Relaxed crystal structures

ZnFeAuSe3 (P4/nmm), relaxed in r2SCAN+rVV10:
{"group": "P4/nmm", "origin": 2, "cell": {"a": 3.753, "c": 19.418}, "sites": [["Zn", "2a", 0.75, 0.25, 0], ["Fe", "2b", 0.75, 0.25, 0.5], ["Au", "2c", 0.25, 0.25, 0.2561], ["Se", "2c", 0.25, 0.25, 0.0822], ["Se", "2c", 0.25, 0.25, 0.5775], ["Se", "2c", 0.25, 0.25, 0.7603]]}

ZnFeAuSe3 (P21), relaxed in r2SCAN+rVV10:
{"group": "P2_1", "cell": {"a": 5.716, "b": 5.684, "c": 8.929, "beta": 108.42}, "sites": [["Zn", "2a", 0.2428, 0, 0.4948], ["Fe", "2a", 0.0815, 0.507, 0.1595], ["Au", "2a", 0.4533, 0.5426, 0.8158], ["Se", "2a", 0.0661, 0.7733, 0.6648], ["Se", "2a", 0.2196, 0.2777, 0.9832], ["Se", "2a", 0.4079, 0.7303, 0.3396]]}

ZnFeAuSe3 (Pca21), relaxed in r2SCAN+rVV10:
{"group": "Pca2_1", "cell": {"a": 6.89, "b": 12.701, "c": 6.481}, "sites": [["Zn", "4a", 0.0742, 0.0775, 0], ["Fe", "4a", 0.5783, 0.239, 0.0086], ["Au", "4a", 0.2472, 0.3809, 0.1274], ["Se", "4a", 0.0886, 0.0822, 0.3785], ["Se", "4a", 0.5987, 0.2304, 0.3745], ["Se", "4a", 0.5082, 0.4093, 0.8804]]}

FeAuSe2 (Ibam), relaxed in r2SCAN+rVV10:
{"group": "Ibam", "cell": {"a": 6.33, "b": 9.967, "c": 5.737}, "sites": [["Fe", "4a", 0, 0, 0.25], ["Au", "4d", 0.5, 0, 0], ["Se", "8j", 0.1907, 0.1483, 0]]}

ZnFeAuSe3 (Cm), relaxed in r2SCAN+rVV10:
{"group": "Cm", "cell": {"a": 18.245, "b": 5.753, "c": 8.214, "beta": 139.79}, "sites": [["Fe", "4b", 0, 0.2511, 0], ["Zn", "4b", 0.1618, 0.2486, -0.0139], ["Au", "2a", 0.3292, 0, -0.0235], ["Au", "2a", 0.8412, 0, 0.0084], ["Se", "2a", 0.163, 0, 0.2556], ["Se", "2a", 0.5356, 0, 0.2852], ["Se", "2a", 0.823, 0, 0.2755], ["Se", "2a", 0.8411, 0, 0.7113], ["Se", "2a", 0.1249, 0, 0.6958], ["Se", "2a", 0.4824, 0, 0.7346]]}

ZnFeAuSe3 (P21212), relaxed in r2SCAN+rVV10:
{"group": "P2_12_12", "cell": {"a": 5.955, "b": 5.695, "c": 48.289}, "sites": [["Fe", "2a", 0, 0, 0.0548], ["Fe", "2b", 0, 0.5, 0.0548], ["Fe", "2a", 0, 0, 0.8357], ["Fe", "2b", 0, 0.5, 0.8357], ["Fe", "2a", 0, 0, 0.274], ["Fe", "2b", 0, 0.5, 0.2737], ["Au", "4c", 0.4999, 0.25, 0.0548], ["Au", "4c", -0.0005, 0.25, 0.1643], ["Au", "4c", 0.4887, 0.2488, 0.2746], ["Se", "4c", 0.1866, 0.25, 0.0223], ["Se", "4c", 0.1867, 0.75, 0.0872], ["Se", "4c", 0.687, 0.75, 0.1318], ["Se", "4c", 0.6862, 0.25, 0.1968], ["Se", "4c", 0.1829, 0.2492, 0.2412], ["Se", "4c", 0.1927, 0.7448, 0.3062], ["Zn", "2a", 0, 0, 0.3505], ["Se", "4c", 0.2732, 0.2742, 0.3588], ["Zn", "2b", 0, 0.5, 0.3876], ["Zn", "2b", 0, 0.5, 0.6124], ["Se", "4c", 0.2487, 0.7515, 0.4159], ["Zn", "2a", 0, 0, 0.4442], ["Zn", "2a", 0, 0, 0.5563], ["Se", "4c", 0.2507, 0.2508, 0.472], ["Zn", "2b", 0, 0.5, 0.5]]}

ZnFeSe2 (P-1), relaxed in r2SCAN+rVV10:
{"group": "P-1", "cell": {"a": 3.927, "b": 5.69, "c": 15.769, "alpha": 88, "beta": 89.05, "gamma": 89.42}, "sites": [["Zn", "2i", 0.2383, 0.0236, 0.1911], ["Zn", "2i", 0.2533, 0.4823, 0.9137], ["Fe", "2i", 0.2603, 0.5003, 0.6705], ["Fe", "2i", 0.2757, 0.5295, 0.4463], ["Se", "2i", 0.2256, 0.2184, 0.5589], ["Se", "2i", 0.2427, 0.2627, 0.3214], ["Se", "2i", 0.2516, 0.2768, 0.0641], ["Se", "2i", 0.2589, 0.2234, 0.7969]]}

ZnFeAuSe3 (P222), relaxed in r2SCAN+rVV10:
{"group": "P222", "cell": {"a": 5.898, "b": 5.652, "c": 49.158}, "sites": [["Fe", "1a", 0, 0, 0], ["Fe", "1c", 0, 0.5, 0], ["Au", "2o", 0.5, 0.25, 0], ["Se", "4u", 0.1864, 0.75, 0.0322], ["Fe", "2r", 0.5, 0, 0.1089], ["Fe", "2t", 0.5, 0.5, 0.1089], ["Au", "4u", -0.0009, 0.25, 0.1089], ["Se", "4u", 0.6871, 0.75, 0.0767], ["Se", "4u", 0.6855, 0.25, 0.1411], ["Fe", "2q", 0, 0, 0.2179], ["Fe", "2s", 0, 0.5, 0.2179], ["Au", "4u", 0.4955, 0.25, 0.2178], ["Se", "4u", 0.1836, 0.25, 0.1854], ["Se", "4u", 0.1902, 0.7496, 0.2499], ["Se", "4u", 0.2917, 0.3007, 0.3048], ["Au", "2q", 0, 0, 0.302], ["Fe", "2s", 0, 0.5, 0.3308], ["Zn", "2r", 0.5, 0, 0.3315], ["Se", "4u", 0.2448, 0.748, 0.3607], ["Zn", "2q", 0, 0, 0.3888], ["Zn", "2t", 0.5, 0.5, 0.3883], ["Se", "4u", 0.2516, 0.2496, 0.4165], ["Zn", "2s", 0, 0.5, 0.4441], ["Zn", "2r", 0.5, 0, 0.4444], ["Se", "4u", 0.2496, 0.7497, 0.4721], ["Zn", "1d", 0, 0, 0.5], ["Zn", "1h", 0.5, 0.5, 0.5]]}

ZnFeAuSe3 (P1), relaxed in r2SCAN+rVV10:
{"group": "P1", "cell": {"a": 8.197, "b": 6.745, "c": 37.598, "alpha": 88.65, "beta": 87.83, "gamma": 52.74}, "sites": [["Fe", "1a", 0, 0, 0], ["Fe", "1a", 0.754, -0.0209, 0.0523], ["Fe", "1a", 0.5181, -0.0197, 0.1096], ["Fe", "1a", 0.2745, -0.0118, 0.1665], ["Fe", "1a", 0.0329, -0.0139, 0.222], ["Fe", "1a", 0.7906, -0.0126, 0.2782], ["Fe", "1a", 0.5512, -0.0165, 0.3341], ["Fe", "1a", 0.3079, -0.0132, 0.3905], ["Fe", "1a", 0.0656, -0.0143, 0.4461], ["Fe", "1a", 0.8198, -0.0122, 0.502], ["Fe", "1a", 0.5866, -0.0218, 0.5595], ["Fe", "1a", 0.3367, -0.0216, 0.6175], ["Au", "1a", 0.3824, 0.0023, 0.0295], ["Au", "1a", 0.1347, -0.0117, 0.0829], ["Au", "1a", 0.8915, -0.0106, 0.1375], ["Au", "1a", 0.655, -0.0147, 0.1937], ["Au", "1a", 0.4143, -0.0139, 0.25], ["Au", "1a", 0.1722, -0.0145, 0.3061], ["Au", "1a", 0.9291, -0.0138, 0.3621], ["Au", "1a", 0.6875, -0.016, 0.4182], ["Au", "1a", 0.4468, -0.0149, 0.4749], ["Au", "1a", 0.2034, -0.0106, 0.5309], ["Au", "1a", 0.947, -0.0109, 0.5839], ["Au", "1a", 0.7122, 0.9704, 0.638], ["Se", "1a", 0.0818, 0.2844, 0.994], ["Se", "1a", 0.6378, 0.2394, 0.0011], ["Se", "1a", 0.1207, 0.7013, 0.0471], ["Se", "1a", 0.6869, 0.6867, 0.062], ["Se", "1a", 0.5922, 0.2708, 0.1011], ["Se", "1a", 0.1533, 0.2743, 0.1181], ["Se", "1a", 0.6386, 0.6958, 0.1591], ["Se", "1a", 0.1938, 0.7025, 0.1732], ["Se", "1a", 0.1096, 0.275, 0.2153], ["Se", "1a", 0.6683, 0.2738, 0.2294], ["Se", "1a", 0.1552, 0.6986, 0.2709], ["Se", "1a", 0.7158, 0.6969, 0.2855], ["Se", "1a", 0.6262, 0.274, 0.327], ["Se", "1a", 0.1866, 0.2731, 0.3417], ["Se", "1a", 0.6723, 0.696, 0.383], ["Se", "1a", 0.2307, 0.6983, 0.3976], ["Se", "1a", 0.1446, 0.2726, 0.4394], ["Se", "1a", 0.7007, 0.2744, 0.4532], ["Se", "1a", 0.1853, 0.7036, 0.4954], ["Se", "1a", 0.7477, 0.6945, 0.5104], ["Se", "1a", 0.6443, 0.2813, 0.5496], ["Se", "1a", 0.2227, 0.2643, 0.5687], ["Se", "1a", 0.7054, 0.6623, 0.6072], ["Se", "1a", 0.2548, 0.6952, 0.6168], ["Zn", "1a", 0.2779, 0.529, 0.676], ["Zn", "1a", 0.8044, 0.5126, 0.6732], ["Se", "1a", 0.1779, 0.2513, 0.6711], ["Se", "1a", 0.6561, 0.2836, 0.6789], ["Zn", "1a", 0.281, 0.0152, 0.7275], ["Zn", "1a", 0.7732, 0.0219, 0.7318], ["Se", "1a", 0.1464, 0.7752, 0.7295], ["Se", "1a", 0.6569, 0.7627, 0.7276], ["Zn", "1a", 0.2667, 0.5197, 0.7836], ["Zn", "1a", 0.7706, 0.5148, 0.7829], ["Se", "1a", 0.1449, 0.2675, 0.7812], ["Se", "1a", 0.6395, 0.2716, 0.7849], ["Zn", "1a", 0.2616, 0.0174, 0.8359], ["Zn", "1a", 0.7573, 0.0165, 0.839], ["Se", "1a", 0.1315, 0.7727, 0.837], ["Se", "1a", 0.6348, 0.7657, 0.8365], ["Zn", "1a", 0.2573, 0.5063, 0.8898], ["Zn", "1a", 0.744, 0.5273, 0.8928], ["Se", "1a", 0.1213, 0.2724, 0.8889], ["Se", "1a", 0.6264, 0.2659, 0.8925], ["Zn", "1a", 0.2578, 0.0091, 0.9417], ["Zn", "1a", 0.7428, -0.0111, 0.9446], ["Se", "1a", 0.1246, 0.7536, 0.9458], ["Se", "1a", 0.6234, 0.7414, 0.9482]]}

ZnSe (P4/nmm), no spin, relaxed in r2SCAN+rVV10:
{"group": "P4/nmm", "origin": 2, "cell": {"a": 4.071, "c": 5.375}, "sites": [["Zn", "2a", 0.75, 0.25, 0], ["Se", "2c", 0.25, 0.25, 0.271]]}

ZnFeAuSe3 (P21), relaxed in r2SCAN+rVV10:
{"group": "P2_1", "cell": {"a": 7.686, "b": 5.837, "c": 48.353, "beta": 90.29}, "sites": [["Zn", "2a", 0.1223, 0, 0.397], ["Zn", "2a", 0.1244, 0.0035, 0.4794], ["Zn", "2a", 0.1265, 0.0037, 0.5612], ["Zn", "2a", 0.1275, 0.0103, 0.6419], ["Zn", "2a", 0.3694, 0.5122, 0.3577], ["Zn", "2a", 0.3728, 0.5034, 0.4386], ["Zn", "2a", 0.3756, 0.5033, 0.5206], ["Zn", "2a", 0.3783, 0.5038, 0.6025], ["Fe", "2a", 0.1047, 0.0062, 0.2368], ["Fe", "2a", 0.1152, 0.0219, 0.3147], ["Fe", "2a", 0.1297, 0.509, 0.8041], ["Fe", "2a", 0.1559, 0.5085, 0.7232], ["Fe", "2a", 0.34, 0.0019, 0.2763], ["Fe", "2a", 0.3716, 0.0079, 0.196], ["Fe", "2a", 0.3867, 0.5196, 0.6846], ["Fe", "2a", 0.3924, 0.5053, 0.7627], ["Au", "2a", 0.12, 0.464, 0.8673], ["Au", "2a", 0.1229, 0.7449, 0.9549], ["Au", "2a", 0.1273, 0.742, 0.0458], ["Au", "2a", 0.1296, 0.4633, 0.1315], ["Au", "2a", 0.3694, 0.9639, 0.8687], ["Au", "2a", 0.3731, 0.242, 0.954], ["Au", "2a", 0.3771, 0.2448, 0.0451], ["Au", "2a", 0.3802, 0.9621, 0.1327], ["Se", "2a", 0.0869, 0.748, 0.2761], ["Se", "2a", 0.1192, 0.8101, 0.8395], ["Se", "2a", 0.1199, 0.1284, 0.8965], ["Se", "2a", 0.12, 0.7632, 0.3556], ["Se", "2a", 0.1232, 0.7593, 0.4384], ["Se", "2a", 0.1253, 0.7717, 0.1966], ["Se", "2a", 0.1262, 0.4026, 0.0172], ["Se", "2a", 0.1257, 0.7588, 0.5203], ["Se", "2a", 0.128, 0.0886, 0.0731], ["Se", "2a", 0.1275, 0.7572, 0.6021], ["Se", "2a", 0.1358, 0.7692, 0.6841], ["Se", "2a", 0.1436, 0.7601, 0.7632], ["Se", "2a", 0.3577, 0.257, 0.2365], ["Se", "2a", 0.3659, 0.2677, 0.3153], ["Se", "2a", 0.3714, 0.2586, 0.3976], ["Se", "2a", 0.3721, 0.589, 0.9268], ["Se", "2a", 0.3744, 0.2588, 0.4795], ["Se", "2a", 0.3741, 0.2701, 0.803], ["Se", "2a", 0.3737, 0.9032, 0.9827], ["Se", "2a", 0.377, 0.2588, 0.5615], ["Se", "2a", 0.3786, 0.2624, 0.6438], ["Se", "2a", 0.3789, 0.6256, 0.1037], ["Se", "2a", 0.381, 0.3085, 0.1604], ["Se", "2a", 0.4136, 0.2468, 0.7231]]}

ZnFeAuSe3 (Pmn21), relaxed in r2SCAN+rVV10:
{"group": "Pmn2_1", "cell": {"a": 3.835, "b": 72.281, "c": 5.85}, "sites": [["Zn", "2a", 0, 0.0137, 0.0064], ["Zn", "2a", 0, 0.9589, 0.0064], ["Zn", "2a", 0, 0.0685, 0.0063], ["Zn", "2a", 0, 0.9041, 0.0065], ["Zn", "2a", 0, 0.1232, 0.0068], ["Zn", "2a", 0, 0.8497, 1], ["Se", "2a", 0, 0.9863, 0.2507], ["Se", "2a", 0, 0.0411, 0.2507], ["Se", "2a", 0, 0.9315, 0.2507], ["Se", "2a", 0, 0.0958, 0.2508], ["Se", "2a", 0, 0.8766, 0.251], ["Se", "2a", 0, 0.1507, 0.2493], ["Fe", "2a", 0, 0.1781, 1.0055], ["Fe", "2a", 0, 0.7928, 0.4484], ["Fe", "2a", 0, 0.2312, -0.0615], ["Fe", "2a", 0, 0.7406, 0.4071], ["Fe", "2a", 0, 0.2833, -0.1037], ["Fe", "2a", 0, 0.688, 0.3675], ["Se", "2a", 0, 0.8222, 0.2534], ["Se", "2a", 0, 0.206, 0.2207], ["Se", "2a", 0, 0.7675, 0.1687], ["Se", "2a", 0, 0.2579, 0.1762], ["Se", "2a", 0, 0.7151, 0.13], ["Se", "2a", 0, 0.3108, 0.1122], ["Au", "2a", 0, 0.3546, 0.4171], ["Au", "2a", 0, 0.6469, 0.4189], ["Se", "2a", 0, 0.6651, 0.0693], ["Se", "2a", 0, 0.627, 0.7517], ["Au", "2a", 0, 0.4119, 0.1316], ["Au", "2a", 0, 0.5881, 0.1298], ["Se", "2a", 0, 0.3933, 0.7879], ["Se", "2a", 0, 0.4307, 0.4741], ["Au", "2a", 0, 0.5306, 0.85], ["Au", "2a", 0, 0.4698, 0.8495], ["Se", "2a", 0, 0.549, 0.5047], ["Se", "2a", 0, 0.5116, 0.1901]]}
